Relaxed structures from a DFT study of SiH2(NMe2)2 adsorbed on bare TiN(100)

They can include metastable forms and reference structures, such as a clean host or a free molecule. Learned potentials proposed many of the starting structures, and made any amorphous part.

A slab (C4H14N54SiTi52), relaxed in rev-vdW-DF2 with the first 52 atoms held:
125
Lattice="10.7851 0 0 0 10.7851 0 0 0 27.0378" pbc="T T F"
N 0 0 5.007
Ti 2.074 0.415 5.007
N 4.148 0.829 5.007
Ti 6.222 1.245 5.007
N 8.297 1.659 5.007
Ti 10.37 2.074 5.007
N 1.659 2.489 5.007
Ti 3.733 2.904 5.007
N 5.807 3.319 5.007
Ti 7.881 3.733 5.007
N 9.955 4.148 5.007
Ti 1.245 4.563 5.007
N 3.319 4.978 5.007
Ti 5.393 5.393 5.007
N 7.466 5.807 5.007
Ti 9.54 6.222 5.007
N 0.829 6.637 5.007
Ti 2.904 7.052 5.007
N 4.978 7.466 5.007
Ti 7.052 7.881 5.007
N 9.126 8.297 5.007
Ti 0.415 8.711 5.007
N 2.489 9.126 5.007
Ti 4.563 9.54 5.007
N 6.637 9.955 5.007
Ti 8.711 10.37 5.007
Ti 0 0 7.122
N 2.074 0.415 7.122
Ti 4.148 0.829 7.122
N 6.222 1.245 7.122
Ti 8.297 1.659 7.122
N 10.37 2.074 7.122
Ti 1.659 2.489 7.122
N 3.733 2.904 7.122
Ti 5.807 3.319 7.122
N 7.881 3.733 7.122
Ti 9.955 4.148 7.122
N 1.245 4.563 7.122
Ti 3.319 4.978 7.122
N 5.393 5.393 7.122
Ti 7.466 5.807 7.122
N 9.54 6.222 7.122
Ti 0.829 6.637 7.122
N 2.904 7.052 7.122
Ti 4.978 7.466 7.122
N 7.052 7.881 7.122
Ti 9.126 8.297 7.122
N 0.415 8.711 7.122
Ti 2.489 9.126 7.122
N 4.563 9.54 7.122
Ti 6.637 9.955 7.122
N 8.711 10.37 7.122
Ti 2.061 0.394 9.247
N 4.145 0.827 9.248
Ti 6.223 1.251 9.22
N 8.298 1.657 9.248
Ti 10.372 2.058 9.238
N 1.66 2.49 9.249
Ti 3.739 2.902 9.221
N 5.807 3.318 9.246
Ti 7.875 3.735 9.221
N 9.955 4.147 9.249
Ti 1.243 4.579 9.237
N 3.317 4.98 9.248
Ti 5.391 5.386 9.22
N 7.47 5.809 9.248
Ti 9.554 6.243 9.247
Ti 2.88 7.061 9.248
N 4.977 7.466 9.248
Ti 7.066 7.882 9.232
N 9.127 8.299 9.249
N 2.487 9.123 9.249
Ti 4.549 9.54 9.232
N 6.637 9.956 9.248
Ti 8.734 10.361 9.248
N 0.002 0 9.256
N 0.827 6.637 9.256
Ti 0.415 8.711 9.262
Ti 4.15 0.841 11.237
Ti 8.278 1.659 11.237
Ti 1.671 2.512 11.238
Ti 5.807 3.318 11.24
Ti 9.944 4.125 11.238
Ti 3.336 4.978 11.237
Ti 7.465 5.796 11.237
Ti 5.001 7.461 11.236
Ti 6.613 9.961 11.236
Ti 10.772 0.113 11.315
Ti 0.842 6.524 11.315
Ti 9.036 8.288 11.291
Ti 2.578 9.134 11.291
N 2.083 0.429 11.372
N 6.222 1.252 11.392
N 10.361 2.091 11.424
N 3.743 2.902 11.393
N 7.872 3.735 11.393
N 1.254 4.546 11.424
N 5.393 5.385 11.393
N 9.532 6.207 11.371
N 2.917 7.04 11.371
N 7.04 7.875 11.414
N 0.415 8.711 11.379
N 4.574 9.547 11.414
N 8.698 10.382 11.371
Si 0.414 8.711 13.143
H 9.624 8.399 13.229
H 1.99 9.022 13.23
N 0.748 7.016 13.73
N 0.079 10.405 13.73
H 2.115 0.174 13.948
H 9.496 6.465 13.947
H 2.843 7.278 13.944
H 8.769 10.141 13.944
H 9.361 1.007 14.271
H 0.939 1.475 14.271
H 10.672 5.162 14.271
H 2.249 5.628 14.272
C 1.14 0.396 14.391
C 10.472 6.242 14.391
C 2.026 6.703 14.39
C 9.586 10.717 14.39
H 1.173 0.178 15.476
H 10.438 6.46 15.476
H 1.976 6.92 15.474
H 9.636 10.5 15.474

A slab (C4H14N54SiTi52), relaxed in vdW-DF2 with the first 52 atoms held:
125
Lattice="11.0371 0 0 0 11.0371 0 0 0 27.6696" pbc="T T F"
N 0 0 5.124
Ti 2.122 0.424 5.124
N 4.245 0.849 5.124
Ti 6.367 1.274 5.124
N 8.491 1.698 5.124
Ti 10.613 2.122 5.124
N 1.698 2.547 5.124
Ti 3.821 2.972 5.124
N 5.943 3.396 5.124
Ti 8.065 3.821 5.124
N 10.188 4.245 5.124
Ti 1.274 4.67 5.124
N 3.396 5.094 5.124
Ti 5.519 5.519 5.124
N 7.641 5.943 5.124
Ti 9.763 6.367 5.124
N 0.849 6.792 5.124
Ti 2.972 7.217 5.124
N 5.094 7.641 5.124
Ti 7.217 8.065 5.124
N 9.339 8.491 5.124
Ti 0.424 8.915 5.124
N 2.547 9.339 5.124
Ti 4.67 9.763 5.124
N 6.792 10.188 5.124
Ti 8.915 10.613 5.124
Ti 0 0 7.288
N 2.122 0.424 7.288
Ti 4.245 0.849 7.288
N 6.367 1.274 7.288
Ti 8.491 1.698 7.288
N 10.613 2.122 7.288
Ti 1.698 2.547 7.288
N 3.821 2.972 7.288
Ti 5.943 3.396 7.288
N 8.065 3.821 7.288
Ti 10.188 4.245 7.288
N 1.274 4.67 7.288
Ti 3.396 5.094 7.288
N 5.519 5.519 7.288
Ti 7.641 5.943 7.288
N 9.763 6.367 7.288
Ti 0.849 6.792 7.288
N 2.972 7.217 7.288
Ti 5.094 7.641 7.288
N 7.217 8.065 7.288
Ti 9.339 8.491 7.288
N 0.424 8.915 7.288
Ti 2.547 9.339 7.288
N 4.67 9.763 7.288
Ti 6.792 10.188 7.288
N 8.915 10.613 7.288
Ti 6.369 1.281 9.431
Ti 3.829 2.969 9.432
Ti 8.057 3.823 9.432
Ti 5.517 5.511 9.432
Ti 7.234 8.066 9.446
Ti 4.652 9.763 9.445
N 0.003 0 9.486
Ti 2.104 0.396 9.473
N 4.241 0.846 9.473
N 8.491 1.695 9.472
Ti 10.614 2.103 9.451
N 1.699 2.549 9.474
N 5.943 3.396 9.469
N 10.187 4.243 9.474
Ti 1.272 4.689 9.451
N 3.395 5.097 9.472
N 7.645 5.946 9.473
Ti 9.782 6.396 9.473
N 0.847 6.792 9.486
Ti 2.94 7.23 9.473
N 5.095 7.641 9.474
N 9.341 8.493 9.48
Ti 0.424 8.915 9.502
N 2.545 9.336 9.48
N 6.791 10.189 9.474
Ti 8.946 10.599 9.473
Ti 4.243 0.87 11.503
Ti 8.459 1.694 11.502
Ti 1.719 2.586 11.503
Ti 5.943 3.396 11.508
Ti 10.167 4.206 11.503
Ti 3.427 5.098 11.502
Ti 7.643 5.922 11.504
Ti 5.131 7.629 11.502
Ti 6.755 10.2 11.502
Ti 11.029 0.147 11.596
N 2.133 0.446 11.626
N 6.366 1.282 11.646
N 3.832 2.971 11.646
N 8.054 3.821 11.646
N 5.521 5.509 11.646
N 9.753 6.346 11.626
Ti 0.857 6.645 11.595
N 2.99 7.2 11.626
Ti 9.224 8.489 11.57
Ti 2.662 9.34 11.57
N 8.896 10.629 11.626
N 10.602 2.141 11.683
N 1.284 4.651 11.683
N 7.206 8.059 11.673
N 0.424 8.915 11.67
N 4.68 9.77 11.673
Si 0.424 8.915 13.445
H 9.894 8.612 13.518
H 1.992 9.218 13.517
N 0.755 7.21 14.069
N 0.096 10.619 14.068
H 2.143 0.14 14.308
H 9.747 6.649 14.307
H 2.862 7.453 14.304
H 9.025 10.38 14.303
H 9.639 0.956 14.694
H 0.975 1.412 14.697
H 10.916 5.38 14.698
H 2.251 5.839 14.695
C 1.179 0.337 14.765
C 10.71 6.454 14.765
C 2.041 6.912 14.764
C 9.847 10.92 14.763
H 1.224 0.069 15.829
H 10.664 6.723 15.829
H 1.986 7.178 15.828
H 9.902 10.654 15.827
